Relaxed structures: Pnma PtSi(100) on Fm-3m TbTe(100)

5 cells of PtSi(100) on 6 of TbTe(100), with [001] along [001]; the film is strained by +3.6% and +2.2% in the plane and −2.9% along its normal. The learned potential PET-MAD placed the film on the substrate, for up to three pairs of terminations. DFT then relaxed up to 6 Å on each side of the interface, with the rest of the substrate held and the rest of the film rigid, and the same atoms of each slab alone.

The interface (50 Pt, 50 Si, 24 Tb and 24 Te atoms), relaxed in r2SCAN+rVV10:
148
Lattice="4.3454 4.3454 0 -13.0361 13.0361 0 0 0 38.4" pbc="T T F"
Te 0.015 4.304 6.628
Te -4.33 8.649 6.628
Te 0.015 8.649 6.628
Te -8.675 12.995 6.628
Te -4.33 12.995 6.628
Te -8.675 17.34 6.628
Tb -2.158 6.477 7.256
Tb 2.187 6.477 7.256
Tb -6.503 10.823 7.256
Tb -2.158 10.823 7.256
Tb -10.849 15.168 7.256
Tb -6.503 15.168 7.256
Tb 0.017 4.3 9.737
Tb -4.329 8.646 9.737
Tb 0.017 8.646 9.737
Tb -8.674 12.991 9.737
Tb -4.329 12.991 9.737
Tb -8.674 17.337 9.737
Te -2.155 6.476 10.194
Te 2.191 6.476 10.194
Te -6.5 10.821 10.194
Te -2.155 10.821 10.194
Te -10.846 15.166 10.194
Te -6.5 15.166 10.194
Te -0.002 4.284 13.038
Te -4.344 8.637 13.022
Te -0.002 8.621 13.034
Te -8.685 12.978 13.022
Te -8.702 17.321 13.034
Te -4.345 12.978 13.097
Tb -6.517 10.804 13.249
Tb -2.158 10.799 13.196
Tb -6.523 15.165 13.196
Tb -2.191 6.454 13.287
Tb 2.171 6.459 13.347
Tb -10.869 15.131 13.288
Te -6.53 10.792 16.242
Te -2.286 10.773 16.183
Te -6.548 15.036 16.183
Te 2.095 6.389 16.325
Te -2.211 6.487 16.291
Te -10.836 15.115 16.292
Tb -4.322 13 16.54
Tb -0.164 4.126 17.445
Tb -4.436 4.554 17.548
Tb -4.481 8.467 17.545
Tb -8.854 12.841 17.544
Tb -12.761 12.886 17.554
Si -5.149 12.172 19.074
Si 2.541 4.37 19.229
Si 0.084 6.826 19.232
Si -2.411 9.69 19.194
Si -7.631 14.91 19.196
Pt -0.056 1.659 20.033
Pt -2.626 4.228 20.033
Pt -5.143 6.926 20.009
Pt -2.149 7.428 20.012
Pt -7.836 9.484 19.966
Pt -4.692 9.963 19.989
Pt -10.395 12.177 20.009
Pt -7.358 12.628 19.989
Pt -9.894 15.174 20.013
Pt 0.381 4.667 20.112
Si -3.063 11.675 20.9
Si -5.644 14.256 20.9
Si 2.127 6.41 20.976
Si -0.44 9.032 20.958
Si -8.288 16.88 20.958
Si -6.538 10.781 21.593
Si 1.3 2.902 21.678
Si -1.38 5.581 21.678
Si -3.92 8.189 21.716
Si -9.129 13.397 21.716
Pt -0.346 1.31 22.82
Pt -2.973 3.936 22.82
Pt 0.965 5.242 22.794
Pt -5.575 6.545 22.791
Pt -1.632 7.871 22.771
Pt -8.171 9.148 22.793
Pt -4.253 10.489 22.752
Pt -10.773 11.743 22.791
Pt -6.826 13.062 22.752
Pt -9.443 15.682 22.772
Si -0.713 3.571 23.714
Si -3.328 6.19 23.719
Si -5.928 8.802 23.701
Si -8.518 11.392 23.701
Si -11.129 13.992 23.719
Si 2.737 4.409 24.455
Si 0.129 7.016 24.455
Si -2.478 9.623 24.455
Si -5.085 12.23 24.455
Si -7.692 14.838 24.455
Pt 0.052 1.721 25.484
Pt -2.555 4.328 25.484
Pt 0.49 4.781 25.462
Pt -5.162 6.936 25.484
Pt -2.117 7.388 25.462
Pt -7.769 9.543 25.484
Pt -4.724 9.996 25.462
Pt -10.377 12.15 25.484
Pt -7.331 12.603 25.462
Pt -9.939 15.21 25.462
Si 2.153 6.441 26.484
Si -0.455 9.048 26.484
Si -3.062 11.655 26.484
Si -5.669 14.262 26.484
Si -8.276 16.87 26.484
Si 1.243 2.926 27.248
Si -1.365 5.534 27.248
Si -3.972 8.141 27.248
Si -6.579 10.748 27.248
Si -9.186 13.355 27.248
Pt 0.891 5.185 28.135
Pt -1.716 7.793 28.135
Pt -4.324 10.4 28.135
Pt -6.931 13.007 28.135
Pt -9.538 15.614 28.135
Pt -0.426 1.274 28.201
Pt -3.033 3.881 28.201
Pt -5.64 6.488 28.201
Pt -8.248 9.096 28.201
Pt -10.855 11.703 28.201
Si -0.748 3.553 29.316
Si -3.355 6.16 29.316
Si -5.962 8.767 29.316
Si -8.57 11.375 29.316
Si -11.177 13.982 29.316
Si 2.75 4.44 30.041
Si 0.143 7.048 30.041
Si -2.464 9.655 30.041
Si -5.072 12.262 30.041
Si -7.679 14.869 30.041
Pt 0.574 4.872 30.888
Pt -2.033 7.479 30.888
Pt -4.641 10.086 30.888
Pt -7.248 12.693 30.888
Pt -9.855 15.3 30.888
Pt 0.039 1.732 30.965
Pt -2.569 4.339 30.965
Pt -5.176 6.947 30.965
Pt -7.783 9.554 30.965
Pt -10.39 12.161 30.965
Si 2.17 6.47 31.776
Si -0.437 9.077 31.776
Si -3.044 11.684 31.776
Si -5.652 14.291 31.776
Si -8.259 16.898 31.776

The strained slab of Pnma PtSi(100) alone (50 Pt and 50 Si atoms), relaxed in r2SCAN+rVV10:
100
Lattice="4.3454 4.3454 0 -13.0361 13.0361 0 0 0 25.92" pbc="T T F"
Si 2.711 4.333 6.627
Si 0.104 6.941 6.626
Si -2.503 9.548 6.625
Si -5.11 12.155 6.626
Si -7.717 14.761 6.627
Pt 0.501 4.728 7.451
Pt -2.107 7.335 7.451
Pt -4.713 9.942 7.451
Pt -7.32 12.549 7.451
Pt -9.928 15.156 7.452
Pt -0.055 1.559 7.563
Pt -2.663 4.167 7.563
Pt -5.269 6.774 7.562
Pt -7.876 9.38 7.562
Pt -10.483 11.987 7.563
Si 2.133 6.362 8.389
Si -0.474 8.969 8.389
Si -3.081 11.575 8.389
Si -5.688 14.182 8.389
Si -8.295 16.79 8.389
Si 1.27 2.931 9.102
Si -1.337 5.538 9.102
Si -3.944 8.145 9.102
Si -6.551 10.752 9.102
Si -9.158 13.359 9.102
Pt 0.94 5.25 10.225
Pt -1.667 7.857 10.225
Pt -4.274 10.465 10.225
Pt -6.882 13.072 10.225
Pt -9.489 15.679 10.225
Pt -0.418 1.329 10.318
Pt -3.025 3.936 10.318
Pt -5.632 6.543 10.318
Pt -8.24 9.15 10.318
Pt -10.847 11.758 10.318
Si -0.748 3.58 11.167
Si -3.355 6.187 11.167
Si -5.963 8.794 11.167
Si -8.57 11.402 11.167
Si -11.177 14.009 11.167
Si 2.711 4.379 11.941
Si 0.104 6.986 11.941
Si -2.503 9.593 11.941
Si -5.11 12.201 11.941
Si -7.718 14.808 11.941
Pt 0.465 4.751 12.949
Pt -2.142 7.359 12.949
Pt -4.749 9.966 12.949
Pt -7.357 12.573 12.949
Pt -9.964 15.18 12.949
Pt 0.027 1.691 12.97
Pt -2.58 4.299 12.97
Pt -5.187 6.906 12.97
Pt -7.795 9.513 12.97
Pt -10.402 12.12 12.97
Si 2.127 6.411 13.971
Si -0.48 9.018 13.971
Si -3.087 11.625 13.971
Si -5.694 14.233 13.971
Si -8.302 16.84 13.971
Si 1.217 2.897 14.735
Si -1.39 5.504 14.735
Si -3.997 8.111 14.735
Si -6.604 10.718 14.735
Si -9.211 13.325 14.735
Pt 0.866 5.156 15.622
Pt -1.742 7.763 15.622
Pt -4.349 10.37 15.622
Pt -6.956 12.977 15.622
Pt -9.563 15.585 15.622
Pt -0.451 1.244 15.688
Pt -3.059 3.851 15.688
Pt -5.666 6.459 15.688
Pt -8.273 9.066 15.688
Pt -10.88 11.673 15.688
Si -0.773 3.523 16.803
Si -3.38 6.13 16.803
Si -5.988 8.738 16.803
Si -8.595 11.345 16.803
Si -11.202 13.952 16.803
Si 2.725 4.411 17.527
Si 0.118 7.018 17.527
Si -2.489 9.625 17.527
Si -5.097 12.232 17.527
Si -7.704 14.839 17.527
Pt 0.549 4.842 18.375
Pt -2.059 7.449 18.375
Pt -4.666 10.056 18.375
Pt -7.273 12.664 18.375
Pt -9.88 15.271 18.375
Pt 0.013 1.702 18.452
Pt -2.594 4.309 18.452
Pt -5.201 6.917 18.452
Pt -7.808 9.524 18.452
Pt -10.416 12.131 18.452
Si 2.145 6.44 19.263
Si -0.462 9.047 19.263
Si -3.069 11.654 19.263
Si -5.677 14.261 19.263
Si -8.284 16.869 19.263
